Relaxed crystal structures

PrAgAl2 (R-3m), relaxed in r2SCAN:
{"group": "R-3m", "cell": {"a": 5.661, "c": 26.866}, "sites": [["Pr", "3a", 0, 0, 0], ["Pr", "6c", 0, 0, 0.1417], ["Ag", "3b", 0, 0, 0.5], ["Ag", "6c", 0, 0, 0.3352], ["Al", "18h", 0.1642, 0.8358, 0.2513]]}

SmAg2Si2 (I4/mmm), relaxed in r2SCAN:
{"group": "I4/mmm", "cell": {"a": 4.189, "c": 10.693}, "sites": [["Sm", "2a", 0, 0, 0], ["Ag", "4d", 0, 0.5, 0.25], ["Si", "4e", 0, 0, 0.3924]]}

TbAgPb (P63mc), relaxed in r2SCAN:
{"group": "P6_3mc", "cell": {"a": 4.776, "c": 7.531}, "sites": [["Tb", "2a", 0, 0, 0], ["Ag", "2b", "1/3", "2/3", 0.182], ["Pb", "2b", "1/3", "2/3", 0.7809]]}

ErAgGe (P-62m), relaxed in r2SCAN:
{"group": "P-62m", "cell": {"a": 7.077, "c": 4.159}, "sites": [["Er", "3f", 0.4152, 0, 0], ["Ag", "3g", 0.7482, 0, 0.5], ["Ge", "1a", 0, 0, 0], ["Ge", "2d", "1/3", "2/3", 0.5]]}
